Relaxed structures from a DFT study of interstitial C near the interface of SiO2 on 4H-SiC(1-100)

They can include metastable forms and reference structures, such as a clean host or a free molecule. Learned potentials proposed many of the starting structures, and made any amorphous part.

A periodic cell (C161H8O138Si224), relaxed in HSE06:
531
Lattice="12.3112 10.0772 0 -12.3112 10.0772 0 -0.1149 0.7693 25.09" pbc="T T T"
Si -4.682 5.175 0.205
Si 4.53 5.279 0.185
C -4.542 7.079 0.218
C 7.768 7.072 0.21
C -7.693 7.195 0.158
C 4.609 7.192 0.177
H -9.261 10.033 0.184
H 3.046 10.024 0.188
Si -4.683 15.244 0.196
Si 4.536 15.357 0.175
Si 1.485 5.296 0.332
C 1.497 7.185 0.265
Si 1.487 15.374 0.325
C 1.499 17.264 0.25
Si -1.555 5.15 0.368
C -1.565 7.042 0.383
Si -1.558 15.222 0.367
C -1.563 17.114 0.38
Si 3.034 2.788 1.129
C -3.152 4.544 1.14
Si -9.242 7.764 1.135
Si -6.138 7.773 1.067
Si 6.172 7.77 1.069
Si 6.106 12.769 1.148
Si 3.036 12.863 1.123
C -3.155 14.619 1.139
C -6.232 14.655 1.061
C 6.081 14.655 1.061
Si -3.118 2.699 1.24
Si -0.008 2.651 1.174
C -0.004 4.538 1.19
C 3.041 4.679 1.196
Si -3.091 7.76 1.217
Si -0.026 7.762 1.2
Si 3.064 7.761 1.152
Si 9.221 7.756 1.211
C -9.256 9.633 1.206
C -0.069 9.64 1.211
C 3.053 9.629 1.212
C -6.135 9.657 1.175
C -3.112 9.655 1.199
C 6.177 9.654 1.174
C 9.201 9.653 1.195
Si -0.008 12.727 1.17
Si -6.208 12.77 1.152
Si -3.12 12.775 1.242
C -0.003 14.613 1.182
C 3.046 14.756 1.185
Si -0.023 17.838 1.192
C -0.067 19.717 1.208
C 1.54 2.089 2.04
Si -10.8 10.274 2.05
Si -7.709 10.283 2.034
Si 4.603 10.28 2.033
C -7.754 12.181 2.013
C 1.541 12.164 2.032
C 4.559 12.179 2.007
C -1.56 2.082 2.083
Si -4.639 10.269 2.105
Si -1.581 10.265 2.11
Si 1.509 10.272 2.052
Si 7.674 10.267 2.101
Si 10.733 10.264 2.107
C -4.672 12.164 2.08
C -1.56 12.159 2.08
C 7.642 12.164 2.077
Si -6.191 5.218 2.88
Si -3.121 5.213 2.925
Si 6.118 5.217 2.883
C -6.151 7.117 2.86
C 3.064 7.137 2.934
C 6.158 7.116 2.864
Si -3.124 15.289 2.924
Si 3.061 15.329 2.946
C -0.014 17.179 2.948
C 3.071 17.216 2.918
Si -0.019 5.202 2.961
Si 3.056 5.251 2.96
C -3.095 7.108 2.962
C -0.018 7.102 2.956
Si -0.017 15.278 2.952
C -3.095 17.185 2.958
Si -1.559 2.705 3.842
Si 1.526 2.708 3.823
C -4.658 4.594 3.806
C -1.575 4.591 3.823
C 4.595 4.601 3.815
Si -4.639 7.737 3.82
Si -1.555 7.732 3.847
Si 1.522 7.746 3.834
Si 7.673 7.734 3.819
Si -7.694 7.754 3.786
Si 4.615 7.752 3.794
C -10.796 9.637 3.825
C -7.704 9.642 3.812
C 1.511 9.634 3.828
C 4.607 9.64 3.812
Si -7.731 12.788 3.807
Si -4.652 12.784 3.838
Si -1.561 12.78 3.839
Si 1.526 12.783 3.813
Si 4.582 12.787 3.799
Si 7.662 12.784 3.834
C -4.66 14.672 3.808
C -1.574 14.668 3.816
C 1.53 14.673 3.831
C 4.598 14.678 3.806
Si -1.553 17.809 3.84
Si 1.531 17.826 3.818
C 1.522 4.597 3.851
C -4.635 9.624 3.857
C -1.567 9.62 3.863
C 7.678 9.623 3.854
C 10.748 9.621 3.859
Si -0.017 0.187 4.72
C -0.017 2.083 4.712
Si -9.25 10.263 4.704
Si -6.178 10.266 4.717
Si -3.1 10.26 4.741
Si -0.021 10.261 4.724
Si 3.059 10.261 4.701
Si 6.135 10.263 4.712
Si 9.214 10.259 4.735
C -9.255 12.159 4.709
C -6.192 12.159 4.7
C -3.103 12.156 4.719
C -0.016 12.156 4.701
C 3.056 12.157 4.697
C 6.123 12.157 4.692
C 9.21 12.156 4.719
Si -4.642 5.227 5.587
Si -1.566 5.225 5.6
Si 1.517 5.226 5.624
Si 4.6 5.226 5.593
C -7.696 7.124 5.57
C -4.634 7.118 5.593
C -1.557 7.115 5.615
C 1.52 7.119 5.613
C 4.608 7.123 5.58
C 7.675 7.116 5.592
Si -4.644 15.301 5.592
Si -1.562 15.3 5.593
Si 1.527 15.303 5.599
Si 4.604 15.305 5.581
C -1.552 17.192 5.608
C 1.537 17.198 5.592
Si -3.093 2.706 6.491
Si -0.022 2.707 6.485
C -3.099 4.594 6.482
C -0.034 4.595 6.498
C 3.064 4.596 6.504
Si -9.233 7.743 6.476
Si -6.166 7.747 6.476
Si -3.097 7.744 6.493
Si -0.023 7.74 6.504
Si 3.067 7.74 6.484
Si 6.144 7.742 6.479
C -9.249 9.632 6.482
C -6.17 9.634 6.487
C -3.092 9.631 6.508
C -0.02 9.627 6.496
C 3.058 9.629 6.479
C 6.142 9.63 6.483
C 9.224 9.629 6.501
Si -9.255 12.782 6.481
Si -6.176 12.784 6.47
Si -3.093 12.782 6.492
Si -0.021 12.782 6.469
Si 3.055 12.782 6.465
Si 6.135 12.781 6.458
C -6.183 14.671 6.475
C -3.099 14.671 6.478
C -0.016 14.67 6.463
C 3.071 14.673 6.486
C 6.133 14.668 6.465
Si -3.096 17.816 6.486
Si -0.004 17.82 6.476
C -0.014 19.709 6.49
C -7.71 12.158 7.344
C 1.51 12.154 7.345
C 4.6 12.154 7.323
C -1.55 2.088 7.391
C 1.509 2.079 7.361
Si -10.79 10.263 7.373
Si -7.709 10.263 7.364
Si -4.631 10.269 7.379
Si -1.55 10.265 7.391
Si 1.516 10.261 7.37
Si 4.599 10.259 7.352
Si 7.683 10.259 7.367
Si 10.765 10.269 7.381
C -4.64 12.161 7.36
C -1.545 12.159 7.375
C 7.674 12.153 7.352
C -6.153 7.116 8.244
Si -0.016 15.298 8.236
Si 6.136 15.301 8.232
C 0.007 17.194 8.239
Si -3.096 5.228 8.26
Si -0.044 5.223 8.279
Si 3.065 5.221 8.291
C -3.096 7.12 8.266
C -0.033 7.114 8.286
C 3.066 7.115 8.27
C 6.152 7.114 8.252
Si -6.171 15.297 8.251
Si -3.085 15.294 8.264
Si 3.076 15.3 8.271
C -3.09 17.194 8.26
C 3.09 17.195 8.259
Si 1.501 2.695 9.131
C -4.644 4.591 9.098
C 1.494 4.585 9.147
Si -7.67 7.736 9.144
Si 1.514 7.741 9.149
Si 4.623 7.728 9.136
C -7.699 9.622 9.133
C -4.623 9.638 9.148
C 1.511 9.626 9.148
C 4.606 9.612 9.118
C 7.692 9.623 9.141
Si -7.701 12.785 9.101
Si -4.622 12.798 9.133
Si 1.5 12.774 9.11
Si 4.606 12.781 9.074
Si 7.674 12.78 9.118
C -4.648 14.684 9.118
C -1.525 14.679 9.134
C 1.515 14.664 9.124
Si -1.531 17.819 9.108
Si 1.541 17.818 9.13
Si -1.548 2.707 9.181
C -1.581 4.599 9.204
C 4.62 4.595 9.187
Si -1.577 7.748 9.178
Si 7.684 7.735 9.153
Si -4.627 7.753 9.152
C -10.792 9.629 9.151
C -1.544 9.633 9.169
C 10.775 9.635 9.152
Si -1.543 12.793 9.157
C 4.627 14.67 9.164
C -9.247 12.124 9.928
C 3.066 12.12 9.898
Si -9.238 10.227 10.016
Si 3.067 10.225 9.999
Si -6.166 10.281 10.007
Si -3.081 10.287 10.038
Si 6.139 10.26 9.981
Si 9.233 10.26 10.023
C 6.121 12.14 9.953
C 9.207 12.141 10.016
C -6.182 12.169 9.991
C -3.088 12.153 9.998
C -0.003 2.092 10.104
Si -0.014 10.271 10.073
C 0.003 12.171 10.084
Si -0.01 20.343 10.07
Si -4.656 5.232 10.845
Si 1.474 5.232 10.91
C -7.623 7.116 10.932
C -4.624 7.135 10.936
C 1.509 7.123 10.926
C 4.655 7.113 10.922
Si -4.567 15.277 10.917
Si -1.586 15.291 10.949
Si 1.5 15.306 10.89
C -1.518 17.207 10.863
C 1.555 17.198 10.902
Si 4.654 5.224 10.999
Si -1.6 5.25 11.005
C -1.606 7.146 10.981
C 7.693 7.129 10.973
Si 4.666 15.294 10.978
Si -9.268 12.777 11.628
Si 3.044 12.774 11.592
C 3.022 4.59 11.741
Si 6.082 12.736 11.708
C -3.087 14.653 11.684
C 3.049 14.66 11.724
Si -3.018 17.862 11.683
C -3.19 4.549 11.78
Si 3.095 7.694 11.767
Si -6.119 7.823 11.833
Si -0.043 7.76 11.8
Si 6.143 7.808 11.812
C -9.223 9.567 11.805
C 3.079 9.565 11.784
C 9.244 9.645 11.828
C -6.152 9.706 11.775
C -3.081 9.704 11.828
C 6.143 9.67 11.752
Si 9.216 12.746 11.785
Si -6.215 12.781 11.754
Si -3.06 12.859 11.758
Si 0.004 17.821 11.754
Si 3.129 17.769 11.769
Si -0.006 2.741 11.92
C -0.059 4.638 11.913
Si -3.133 7.831 11.867
C -0.013 9.623 11.872
Si -0.001 12.83 11.894
C 6.222 14.61 11.857
C -6.078 14.666 11.918
C -0.023 14.721 11.882
C -0.013 19.686 11.862
Si 4.59 10.282 12.633
Si 7.667 10.274 12.647
C 1.623 12.124 12.629
C -7.787 12.191 12.625
C 4.522 12.165 12.579
C 7.618 12.156 12.636
C -4.643 12.256 12.63
C 1.618 2.028 12.664
C -1.569 2.067 12.7
Si -10.746 10.199 12.685
Si 1.571 10.221 12.677
Si -7.707 10.295 12.662
Si -4.628 10.377 12.679
C -1.557 12.174 12.681
Si -1.544 10.312 12.766
Si 10.775 10.275 12.773
O -3.606 4.924 13.137
O 3.226 6.924 13.223
O 3.278 16.992 13.223
O -0.129 7.095 13.298
O -0.041 17.17 13.256
O -2.777 17.275 13.296
Si 2.909 5.338 13.439
Si 2.979 15.401 13.428
O -5.92 7.519 13.461
O 6.137 7.528 13.487
O -3.339 7.572 13.498
Si 7.168 14.502 13.52
Si 0.014 5.499 13.598
Si 0.074 15.572 13.568
H -1.642 2.447 13.727
H -1.627 12.57 13.703
Si -5.269 14.585 13.656
O -4.726 13.049 13.848
O 2.121 12.598 13.913
O 7.334 12.884 13.868
O 2.105 2.45 13.972
H 4.64 9.839 14.043
C -3.78 16.88 13.979
O 7.646 9.599 14.149
H -7.679 9.838 14.067
Si 3.756 12.851 14.107
O -3.948 15.636 14.088
O 1.486 5.25 14.181
O -10.665 9.661 14.214
O -4.68 9.746 14.185
O 1.739 9.714 14.21
Si -8.581 12.856 14.16
O 1.55 15.302 14.161
O 3.846 4.399 14.349
Si -4.647 8.118 14.326
O -1.497 9.849 14.341
O 3.995 14.474 14.306
O 10.755 9.832 14.354
Si 7.255 8.089 14.546
O -0.992 5.054 14.781
O -0.932 15.21 14.792
O -5.647 5.09 14.87
O -6.152 14.884 14.941
O -8.054 12.224 15.53
O 4.168 12.16 15.481
Si 1.741 9.015 15.662
Si 1.628 19.039 15.666
O 2.755 7.742 15.774
O 2.639 17.766 15.776
O -4.66 7.838 15.919
O 0.213 8.556 15.95
Si -1.143 9.448 15.869
Si -1.285 19.479 15.895
O 0.086 18.605 15.974
O 7.216 8.003 16.142
Si -1.074 4.641 16.342
O -1.392 3.053 16.432
Si -0.993 14.805 16.358
Si 6.055 15.254 16.362
O 4.991 16.482 16.368
O 9.713 8.649 16.474
O -1.324 13.225 16.458
Si -6.36 15.156 16.503
O 4.987 6.379 16.585
O -2.366 8.717 16.596
O -10.158 10.064 16.745
Si -8.419 7.491 16.803
O 2.255 10.113 16.75
O -0.817 10.744 16.757
Si 3.913 7.528 16.898
O 11.29 10.646 16.876
Si 4.163 12.927 16.907
O 5.453 13.87 16.937
O -2.299 5.406 17.04
O -7.808 9.002 17.045
Si -8.199 12.896 16.996
O 2.829 3.796 17.068
O 0.336 4.878 17.141
O 4.572 9.022 17.132
O 2.927 13.951 17.096
O 0.427 15.045 17.136
O -4.886 15.331 17.083
O -2.211 15.581 17.081
Si -3.81 8.373 17.229
O -5.004 5.35 17.322
Si 8.327 8.41 17.3
O -6.95 13.868 17.282
Si -0.742 2.008 17.483
Si -0.642 12.148 17.453
O 0.818 2.37 17.698
Si -8.845 10.101 17.704
Si 3.549 10.17 17.734
O 0.903 12.54 17.702
Si 1.42 3.872 17.829
Si 1.505 14.036 17.836
O 4.149 11.664 17.925
Si -3.585 5.55 18.011
O -4.549 9.652 17.957
O -8.274 11.595 17.951
Si -3.577 15.616 17.954
O 7.714 9.717 18.056
O 3.245 17.118 18.224
O 3.165 7.148 18.283
O -3.627 7.163 18.328
O -3.764 17.217 18.315
O -1.302 12.226 18.915
O -1.36 2.189 18.957
O -3.529 14.454 19.095
O -3.49 4.389 19.159
O -9.215 9.531 19.171
O 3.145 9.648 19.214
O 1.733 4.289 19.358
O 1.774 14.44 19.375
Si -4.323 10.218 19.494
Si -9.003 7.968 19.553
Si 3.298 8.077 19.604
O -2.756 9.8 19.642
Si 7.988 10.249 19.59
O 9.555 9.805 19.666
O -4.456 11.878 19.772
O 7.855 11.898 19.855
O -7.515 7.78 20.138
O 4.793 7.836 20.161
Si -3.802 13.35 20.289
Si 8.522 13.37 20.349
O -0.633 8.197 20.391
O -0.617 18.273 20.37
O 2.069 7.684 20.541
O -5.337 9.337 20.456
O 6.993 9.347 20.549
Si -1.064 12.269 20.516
O 2.074 17.633 20.482
Si -1.077 2.204 20.555
Si -1.672 9.403 20.767
Si -1.65 19.478 20.772
Si 1.178 4.354 20.875
Si 1.178 14.435 20.877
O 0.154 3.116 21.044
O 0.395 5.77 21.047
O 0.171 13.179 21.002
O -2.441 2.848 21.13
Si 0.593 7.378 21.107
Si -6.228 8.088 21.059
Si 6.081 8.088 21.101
O -0.826 10.76 21.055
O 11.501 10.761 21.055
O -2.438 12.927 21.052
O 0.348 15.824 21.076
Si 0.596 17.427 21.087
O -5.392 6.709 21.248
O 6.901 6.693 21.249
O -4.56 14.285 21.415
O 7.745 14.297 21.459
O 2.414 4.167 21.944
O 2.41 14.238 21.946
O -2.658 9 21.972
O 9.681 8.988 21.977
Si -4.535 5.684 22.18
Si -4.535 15.741 22.163
O -3.096 16.52 22.345
O -3.091 6.45 22.366
O -6.844 8.368 22.517
O 0.601 7.895 22.623
O 5.462 8.328 22.562
O 0.625 17.988 22.587
Si -2.952 7.91 23.092
O -9.377 8.987 23.137
Si -2.945 17.97 23.086
O 2.927 8.981 23.151
Si 2.734 4.519 23.496
Si 2.737 14.595 23.494
Si -7.838 8.944 23.626
Si 4.463 8.936 23.648
O -5.013 5.497 23.729
Si 1.4 8.796 23.677
O -11.547 10.309 23.701
O 0.761 10.306 23.706
O -5.002 15.554 23.718
Si 1.408 18.878 23.662
O 4.085 5.428 23.763
O -7.338 10.502 23.758
O 4.973 10.494 23.758
O 4.09 15.501 23.755
O 1.454 5.429 23.922
O -4.324 8.247 23.934
O 7.997 8.24 23.927
O -4.66 10.982 23.882
O -1.817 10.954 23.916
O 7.653 10.979 23.881
O 10.497 10.951 23.915
O 1.458 15.508 23.916
H -1.616 5.509 24.045
H -1.627 15.581 24.044
O -1.68 8.13 24.072
O -1.67 18.186 24.065
Si -0.326 1.042 24.585
O 2.857 3.274 24.571
Si -0.329 11.118 24.586
Si -6.133 11.199 24.575
Si 6.179 11.194 24.573
Si -3.239 11.288 24.625
Si 9.074 11.287 24.623
O 2.859 13.348 24.566
O -0.088 2.658 24.785
O -0.09 12.734 24.782
O -6.347 12.806 24.765
O 5.967 12.802 24.761
O -3.23 12.908 24.832
O 9.086 12.906 24.831
